Relaxed surfaces of AsIn8O8 (Fm-3m)

Miller indices refer to the conventional cell with roughly a = 10.6 Å. A slab's termination, or an adsorbate's site, needn't be the most stable one. Unless it was free, the lattice is the bulk crystal's, which may come from another functional.

A (111) slab (4 As, 32 In and 32 O atoms), relaxed in PBEsol:
68
Lattice="7.4435 0 0 0 12.8926 0 0 0 26.4952" pbc="T T F"
As 0 0.007 7.631
O 0 8.56 8.021
O 3.722 2.184 8.059
In 3.722 10.739 8.33
In 0 4.305 8.382
In 2.024 1.185 8.846
In 5.419 1.185 8.846
In 0 10.537 8.819
In 3.722 4.151 8.875
In 1.71 7.589 8.855
In 5.734 7.589 8.855
O 1.713 3.325 9.539
O 5.73 3.325 9.539
O 0 6.28 9.543
O 1.99 9.729 9.51
O 5.454 9.729 9.51
O 3.722 12.747 9.507
O 1.714 0.992 11.137
O 5.73 0.992 11.137
O 3.722 4.478 11.149
O 2.018 7.43 11.14
O 5.425 7.43 11.14
O 0 10.917 11.125
In 3.722 0.154 11.614
In 1.985 3.147 11.643
In 5.458 3.147 11.643
In 0 6.589 11.646
In 1.734 9.602 11.612
In 5.71 9.602 11.612
In 0 0 11.735
In 3.722 6.448 11.776
O 0 8.603 12.623
O 3.722 2.146 12.652
As 3.722 10.749 13.217
As 0 4.292 13.278
O 0 0.002 13.843
O 3.722 6.438 13.872
In 0 8.594 14.719
In 3.722 2.149 14.76
In 3.722 8.453 14.849
In 0 1.995 14.881
In 1.988 5.439 14.883
In 5.455 5.439 14.883
In 1.736 11.894 14.853
In 5.707 11.894 14.853
O 0 10.564 15.346
O 2.008 1.156 15.358
O 5.435 1.156 15.358
O 3.722 4.125 15.371
O 1.703 7.611 15.356
O 5.74 7.611 15.356
O 0 2.294 16.988
O 1.732 5.313 16.985
O 5.711 5.313 16.985
O 3.722 8.761 16.952
O 2.008 11.716 16.956
O 5.435 11.716 16.956
In 1.697 0.963 17.649
In 5.746 0.963 17.649
In 2.012 7.453 17.64
In 5.432 7.453 17.64
In 0 10.891 17.621
In 3.722 4.504 17.676
In 3.722 10.736 18.114
In 0 4.302 18.165
O 0 12.858 18.436
O 3.722 6.481 18.474
As 3.722 2.141 18.865

A (111) slab (2 As, 16 In and 16 O atoms), relaxed in PBEsol with the first 14 atoms held:
34
Lattice="7.4435 0 0 -3.7218 6.4463 0 0 0 25.9153" pbc="T T F"
O 1.714 0.99 11.028
O 5.729 0.99 11.028
O 3.722 4.467 11.028
In 3.722 0.133 11.634
In 1.976 3.157 11.634
In 5.468 3.157 11.634
In 0 0 11.728
O 3.722 2.149 12.668
As 0 4.298 13.248
O 0 0 13.828
In 3.722 2.149 14.767
In 0 2.016 14.861
In -1.976 5.438 14.861
In 1.976 5.438 14.861
As 0 0 7.565
O 3.722 2.149 8.045
In 0 4.298 8.415
In 2.017 1.165 8.811
In 5.426 1.165 8.811
In 3.722 4.117 8.811
O -1.699 3.317 9.507
O 1.699 3.317 9.507
O 0 6.259 9.507
O 2.009 1.16 15.376
O 5.435 1.16 15.376
O 3.722 4.127 15.376
O 0 2.316 16.977
O -1.716 5.288 16.977
O 1.716 5.288 16.977
In 1.712 0.989 17.652
In 5.731 0.989 17.652
In 3.722 4.469 17.652
In 0 4.298 18.118
O 0 0 18.473

A (211) slab (5 As, 40 In and 40 O atoms), relaxed in PBEsol:
85
Lattice="7.4435 0 0 0 18.2329 0 0 0 24.9512" pbc="T T F"
In 1.916 0.939 7.209
In 5.785 0.953 7.384
O 1.784 7.719 7.426
In 5.503 4.602 7.481
O 5.544 6.874 7.565
In 3.802 16.336 7.843
In 7.321 7.818 7.973
O 3.522 5.086 8.196
In 3.554 7.175 8.207
O 3.805 0.34 8.31
O 0.031 14.36 8.288
In 0.053 16.526 8.324
As 3.759 12.212 8.446
O 6.791 9.645 8.598
O 1.805 2.038 9.285
In 1.767 13.727 9.254
In 5.757 13.734 9.3
O 2.081 15.918 9.266
O 5.479 15.927 9.327
O 5.84 1.851 9.427
In 2.089 4.234 9.455
In 3.864 1.509 10.08
O 3.626 8.24 10.114
In 7.337 10.488 10.308
O 0.03 12.55 10.35
In 0.134 1.443 10.387
In 3.691 10.48 10.399
As 0.101 6.079 10.489
O 0.119 17.586 10.51
O 3.604 3.484 10.784
O 1.684 9.854 11.291
In 1.829 16.46 11.299
In 5.809 16.504 11.339
In 5.4 7.669 11.38
O 5.575 9.902 11.35
O 2.008 14.193 11.429
In 1.967 7.663 11.453
O 5.554 14.202 11.507
O 0.1 2.345 12.283
In 0.071 13.607 12.251
O 3.635 6.639 12.422
In 3.773 13.582 12.37
As 3.763 18.183 12.437
In 3.77 4.551 12.503
O 3.636 11.495 12.454
In 0.067 4.525 12.625
O 0.103 15.788 12.592
O 2.005 3.942 13.445
O 5.549 3.93 13.368
In 1.969 10.475 13.426
In 5.808 1.628 13.536
O 5.576 8.23 13.525
In 5.406 10.469 13.502
In 1.828 1.673 13.574
O 1.683 8.282 13.587
O 3.61 14.646 14.09
O 0.119 0.546 14.363
As 0.118 12.073 14.401
O 0.026 5.583 14.526
In 3.692 7.656 14.479
In 0.133 16.691 14.488
In 7.337 7.645 14.57
O 3.626 9.893 14.766
In 3.864 16.625 14.791
In 2.098 13.897 15.418
O 5.838 16.282 15.446
O 5.477 2.205 15.547
O 2.079 2.216 15.608
In 1.764 4.407 15.621
In 5.754 4.398 15.575
O 1.805 16.088 15.587
O 6.784 8.49 16.277
As 3.756 5.92 16.429
In 0.053 1.607 16.553
O 0.028 3.772 16.587
O 3.8 17.792 16.561
In 3.553 10.953 16.674
O 3.522 13.043 16.683
In 7.32 10.313 16.906
In 3.799 1.795 17.029
O 5.54 11.249 17.322
In 5.511 13.521 17.382
O 1.781 10.42 17.46
In 5.783 17.18 17.489
In 1.915 17.188 17.665

A (110) slab (3 As, 24 In and 24 O atoms), relaxed in PBEsol:
51
Lattice="7.4435 0 0 0 10.5268 0 0 0 25.7351" pbc="T T F"
In 2.09 0 7.054
In 5.354 0 7.054
O 3.722 1.386 7.566
O 3.722 9.14 7.566
In 3.722 2.663 9.118
In 3.722 7.864 9.118
As 0 0 9.345
In 0 2.787 9.354
O 1.959 3.709 9.38
O 5.484 3.709 9.38
O 1.959 6.818 9.38
O 5.484 6.818 9.38
In 0 7.739 9.354
In 1.758 5.263 10.815
In 5.685 5.263 10.815
O 3.722 1.372 10.895
O 3.722 9.155 10.895
In 2.011 0 11.138
In 5.433 0 11.138
O 0 3.917 11.274
O 0 6.61 11.274
O 1.701 1.387 12.868
O 5.743 1.387 12.868
In 3.722 2.466 12.868
In 0 2.599 12.868
As 3.722 5.263 12.868
In 0 7.928 12.868
In 3.722 8.061 12.868
O 1.701 9.14 12.868
O 5.743 9.14 12.868
O 0 3.917 14.461
O 0 6.61 14.461
In 2.011 0 14.597
In 5.433 0 14.597
O 3.722 1.372 14.84
O 3.722 9.155 14.84
In 1.758 5.263 14.92
In 5.685 5.263 14.92
As 0 0 16.39
In 0 2.787 16.381
O 1.959 3.709 16.355
O 5.484 3.709 16.355
O 1.959 6.818 16.355
O 5.484 6.818 16.355
In 0 7.739 16.381
In 3.722 2.663 16.617
In 3.722 7.864 16.617
O 3.722 1.386 18.169
O 3.722 9.14 18.169
In 2.09 0 18.681
In 5.354 0 18.681

A (331) slab (5 As, 40 In and 40 O atoms), relaxed in PBEsol with the first 31 atoms held:
85
Lattice="7.4435 0 0 3.7218 16.2228 0 0 0 25.9941" pbc="T T F"
In 7.444 14.673 10.938
In 3.722 14.515 10.975
In 1.746 6.43 11.087
In 5.698 6.43 11.087
O 7.444 4.988 11.158
As 7.444 11.954 11.579
O 3.722 2.696 12
In 1.976 1.254 12.071
In 5.468 1.254 12.071
In 7.444 9.234 12.22
In 3.722 9.392 12.183
O 2.008 8.212 12.461
O 5.436 8.212 12.461
O 7.444 16.155 12.651
O 3.722 13.729 12.922
O 2.008 5.449 13.112
O 5.436 5.449 13.112
In 3.722 4.269 13.39
In 7.444 4.427 13.353
In 5.468 12.407 13.502
In 9.419 12.407 13.502
O 3.722 10.965 13.573
As 7.444 1.708 13.994
O 7.444 8.673 14.415
In 1.746 7.231 14.486
In 5.698 7.231 14.486
In 3.722 15.211 14.635
In 7.444 15.369 14.598
O 5.729 14.189 14.876
O 9.158 14.189 14.876
O 7.444 5.91 15.066
In 1.641 5.52 7.125
In 5.802 5.52 7.125
O 7.444 6.951 7.333
In 3.722 13.834 7.563
O 5.578 12.577 7.692
O 9.309 12.577 7.692
In 3.722 8.578 7.781
In 7.444 13.343 7.797
O 7.444 4.236 7.888
O 3.722 1.594 8.462
In 1.918 0.432 8.638
In 5.525 0.432 8.638
In 7.444 8.556 8.563
O 5.627 9.507 8.612
O 9.26 9.507 8.612
O 7.444 15.157 8.776
As 3.722 5.8 9.396
In 5.39 11.393 9.512
In 9.497 11.393 9.512
O 3.722 12.974 9.642
In 7.444 3.42 9.722
In 3.722 3.158 9.818
O 1.677 2.284 10.188
O 5.767 2.284 10.188
O 3.722 10.443 10.459
O 7.444 7.674 10.593
O 5.433 15.709 10.796
O 9.454 15.709 10.796
O 3.722 3.416 15.274
O 5.762 11.434 15.44
O 9.125 11.434 15.44
O 3.722 0.784 15.801
In 7.444 10.265 15.833
In 3.722 10.486 15.768
In 1.974 2.183 16.116
In 5.469 2.183 16.116
As 3.722 7.788 16.226
O 3.722 14.661 16.752
In 3.722 4.959 16.913
In 5.401 13.236 16.887
In 9.486 13.236 16.887
O 1.762 4.056 17.089
O 5.682 4.056 17.089
In 7.444 5.126 17.1
O 3.722 11.989 17.212
O 7.444 9.495 17.686
O 1.853 0.957 17.82
O 5.591 0.957 17.82
In 7.444 16.207 17.881
O 7.444 6.772 18.265
In 5.809 8.223 18.457
In 9.078 8.223 18.457
As 7.444 13.674 18.471
In 3.722 16.15 18.532
